Relaxed structures: F-43m NbFeSb(110) on Pm-3m Ca3BiN(110)

3 cells of NbFeSb(110) on 2 of Ca3BiN(110), with [1-1-2] along [1-10]; the film is strained by −4.7% and −4.7% in the plane and +4.1% along its normal. The learned potential PET-MAD placed the film on the substrate, for up to three pairs of terminations. DFT then relaxed up to 6 Å on each side of the interface, with the rest of the substrate held and the rest of the film rigid, and the same atoms of each slab alone.

The interface (14 Bi, 42 Ca, 33 Fe, 14 N, 33 Nb and 33 Sb atoms), relaxed in r2SCAN+rVV10:
169
Lattice="0 6.897 0 -9.7538 0 0 0 0 60.48" pbc="T T F"
Ca -7.319 5.337 6.63
Ca -2.442 5.337 6.63
Ca -4.876 3.282 7.948
Ca 0.001 3.282 7.948
N -7.319 3.603 7.988
N -2.442 3.603 7.988
Bi -4.879 6.813 7.982
Bi -0.002 6.813 7.982
Ca -7.314 1.623 9.512
Ca -2.437 1.623 9.512
Ca -7.314 5.089 9.82
Ca -2.437 5.089 9.82
N -7.317 0.005 11.42
Ca -4.876 0.014 11.403
N -2.44 0.005 11.42
Ca 0.001 0.014 11.403
Bi -4.88 3.398 11.418
Bi -0.003 3.398 11.418
Ca -7.315 1.724 13.111
Ca -2.438 1.724 13.111
Ca -7.315 5.173 13.111
Ca -2.438 5.173 13.111
Bi -4.877 0 14.835
Bi 0 0 14.835
N -7.315 3.449 14.835
Ca -4.877 3.449 14.835
N -2.438 3.449 14.835
Ca 0 3.449 14.835
Ca -7.315 1.724 16.559
Ca -2.438 1.724 16.559
Ca -7.315 5.173 16.559
Ca -2.438 5.173 16.559
N -7.315 0 18.283
Ca -4.877 0 18.283
N -2.438 0 18.283
Ca 0 0 18.283
Bi -4.877 3.449 18.283
Bi 0 3.449 18.283
Ca -7.315 1.724 20.008
Ca -2.438 1.724 20.008
Ca -7.315 5.173 20.008
Ca -2.438 5.173 20.008
Bi -4.877 0 21.732
Bi 0 0 21.732
N -7.315 3.449 21.732
Ca -4.877 3.449 21.732
N -2.438 3.449 21.732
Ca 0 3.449 21.732
Ca -7.315 1.724 23.456
Ca -2.438 1.724 23.456
Ca -7.315 5.173 23.456
Ca -2.438 5.173 23.456
N -7.3 0.003 25.102
Ca -9.723 0.031 25.151
Bi -4.822 3.41 25.218
Bi -0.045 3.428 25.19
Ca -4.902 6.895 25.161
N -2.46 6.875 25.261
Ca -7.299 5.097 26.782
Ca -2.416 5.113 26.795
Ca -2.471 1.597 27.029
Ca -7.274 1.699 26.978
Bi -9.689 0.016 28.384
N -7.316 3.568 28.48
Bi -5.092 6.811 28.63
Ca -9.553 3.141 28.881
Ca -5.123 3.232 29.172
N -2.287 3.491 29.282
Ca -2.427 5.93 29.872
Ca -7.592 5.308 29.995
Nb -2.116 3.023 31.127
Fe -6.223 0.564 32.029
Nb -8.706 0.741 31.956
Sb -6.948 3.012 31.96
Sb -3.648 0.775 32.109
Fe -9.533 2.874 32.078
Sb -0.455 5.277 32.075
Nb -5.261 5.274 32.224
Fe -2.972 5.046 32.361
Nb -5.432 1.791 34.205
Sb -0.551 1.835 34.229
Nb -8.644 4.079 34.22
Sb -7.049 6.44 34.224
Fe -3.005 1.785 34.321
Fe -6.228 4.092 34.258
Fe -9.487 6.386 34.254
Nb -2.16 6.394 34.305
Sb -3.78 4.083 34.443
Fe -6.241 0.64 36.419
Nb -8.66 0.68 36.42
Fe -9.476 2.938 36.435
Sb -7.001 2.996 36.435
Sb -0.484 5.294 36.441
Sb -3.77 0.704 36.458
Nb -2.118 2.967 36.477
Nb -5.423 5.287 36.467
Fe -2.972 5.256 36.497
Nb -5.403 1.817 38.621
Fe -2.978 1.8 38.622
Sb -0.505 1.848 38.623
Nb -8.654 4.116 38.621
Fe -6.229 4.099 38.622
Sb -3.756 4.147 38.623
Fe -9.48 6.398 38.622
Sb -7.008 6.446 38.623
Nb -2.152 6.415 38.621
Nb -8.654 0.667 40.796
Fe -6.229 0.65 40.797
Sb -3.756 0.699 40.797
Fe -9.48 2.949 40.797
Sb -7.008 2.998 40.797
Nb -2.152 2.966 40.796
Fe -2.978 5.248 40.797
Nb -5.403 5.265 40.796
Sb -0.505 5.297 40.797
Nb -5.403 1.817 42.97
Fe -2.978 1.8 42.971
Sb -0.505 1.848 42.972
Nb -8.654 4.116 42.97
Fe -6.229 4.099 42.971
Sb -3.756 4.147 42.972
Fe -9.48 6.398 42.971
Sb -7.008 6.446 42.972
Nb -2.152 6.415 42.97
Nb -8.654 0.667 45.145
Fe -6.229 0.65 45.146
Sb -3.756 0.699 45.146
Fe -9.48 2.949 45.146
Sb -7.008 2.998 45.146
Nb -2.152 2.966 45.145
Fe -2.978 5.248 45.146
Nb -5.403 5.265 45.145
Sb -0.505 5.297 45.146
Nb -5.403 1.817 47.319
Fe -2.978 1.8 47.32
Sb -0.505 1.848 47.321
Nb -8.654 4.116 47.319
Fe -6.229 4.099 47.32
Sb -3.756 4.147 47.321
Fe -9.48 6.398 47.32
Sb -7.008 6.446 47.321
Nb -2.152 6.415 47.319
Nb -8.649 0.676 49.461
Fe -6.223 0.66 49.457
Sb -3.752 0.707 49.521
Fe -9.474 2.959 49.457
Sb -7.003 3.006 49.521
Nb -2.147 2.975 49.461
Nb -5.398 5.274 49.461
Fe -2.972 5.258 49.457
Sb -0.501 5.305 49.521
Sb -0.504 1.854 51.595
Sb -3.756 4.153 51.595
Sb -7.007 6.452 51.595
Nb -5.393 1.836 51.74
Fe -2.962 1.826 51.658
Nb -8.644 4.136 51.74
Fe -6.213 4.125 51.658
Fe -9.465 6.424 51.658
Nb -2.142 6.434 51.74
Fe -6.237 0.641 53.681
Nb -8.63 0.711 53.738
Fe -9.489 2.94 53.681
Nb -2.127 3.01 53.738
Fe -2.986 5.239 53.681
Nb -5.379 5.309 53.738
Sb -3.724 0.753 54.042
Sb -6.975 3.053 54.042
Sb -0.473 5.351 54.042

The strained slab of F-43m NbFeSb(110) alone (33 Fe, 33 Nb and 33 Sb atoms), relaxed in r2SCAN+rVV10:
99
Lattice="0 6.897 0 -9.7538 0 0 0 0 35.84" pbc="T T F"
Sb -3.706 0.696 6.778
Sb -6.957 2.995 6.778
Sb -0.455 5.294 6.778
Nb -8.638 0.629 7.197
Fe -6.229 0.576 7.209
Fe -9.48 2.875 7.209
Nb -2.136 2.928 7.197
Nb -5.387 5.226 7.197
Fe -2.978 5.174 7.209
Nb -5.426 1.7 9.144
Nb -8.677 3.998 9.144
Nb -2.175 6.297 9.144
Fe -2.974 1.721 9.182
Fe -6.225 4.02 9.183
Fe -9.476 6.319 9.183
Sb -0.53 1.736 9.302
Sb -3.781 4.035 9.302
Sb -7.032 6.334 9.302
Nb -8.65 0.594 11.426
Fe -6.227 0.566 11.413
Sb -3.75 0.623 11.368
Fe -9.479 2.865 11.413
Sb -7.001 2.922 11.368
Nb -2.148 2.893 11.426
Nb -5.399 5.192 11.426
Fe -2.976 5.164 11.413
Sb -0.499 5.221 11.368
Nb -5.401 1.737 13.571
Fe -2.976 1.72 13.572
Sb -0.503 1.769 13.572
Nb -8.652 4.036 13.571
Fe -6.227 4.019 13.572
Sb -3.754 4.068 13.572
Fe -9.478 6.318 13.572
Nb -2.15 6.335 13.571
Sb -7.006 6.367 13.572
Nb -8.652 0.588 15.745
Fe -6.227 0.571 15.746
Sb -3.754 0.619 15.747
Fe -9.478 2.87 15.746
Sb -7.006 2.918 15.747
Nb -2.15 2.887 15.745
Nb -5.401 5.186 15.745
Fe -2.976 5.169 15.746
Sb -0.503 5.217 15.747
Nb -5.401 1.737 17.92
Fe -2.976 1.72 17.921
Sb -0.503 1.769 17.921
Nb -8.652 4.036 17.92
Fe -6.227 4.019 17.921
Sb -3.754 4.068 17.921
Fe -9.478 6.318 17.921
Nb -2.15 6.335 17.92
Sb -7.006 6.367 17.921
Nb -8.652 0.588 20.094
Fe -6.227 0.571 20.095
Sb -3.754 0.619 20.096
Fe -9.478 2.87 20.095
Sb -7.006 2.918 20.096
Nb -2.15 2.887 20.094
Nb -5.401 5.186 20.094
Fe -2.976 5.169 20.095
Sb -0.503 5.217 20.096
Nb -5.401 1.737 22.269
Fe -2.976 1.72 22.27
Sb -0.503 1.769 22.27
Nb -8.652 4.036 22.269
Fe -6.227 4.019 22.27
Sb -3.754 4.068 22.27
Fe -9.478 6.318 22.27
Nb -2.15 6.335 22.269
Sb -7.006 6.367 22.27
Nb -8.648 0.596 24.41
Fe -6.221 0.58 24.407
Fe -9.472 2.879 24.407
Nb -2.145 2.895 24.41
Nb -5.396 5.194 24.41
Fe -2.97 5.178 24.407
Sb -3.75 0.627 24.471
Sb -7.001 2.926 24.471
Sb -0.499 5.225 24.471
Sb -0.503 1.774 26.545
Sb -3.754 4.073 26.545
Sb -7.005 6.372 26.545
Fe -2.96 1.746 26.608
Fe -6.212 4.045 26.608
Fe -9.463 6.344 26.608
Nb -5.391 1.757 26.69
Nb -8.642 4.056 26.69
Nb -2.14 6.355 26.69
Fe -6.236 0.562 28.63
Fe -9.487 2.861 28.63
Fe -2.985 5.16 28.63
Nb -8.628 0.631 28.687
Nb -2.126 2.93 28.687
Nb -5.377 5.229 28.687
Sb -3.722 0.674 28.991
Sb -6.973 2.973 28.991
Sb -0.471 5.272 28.991
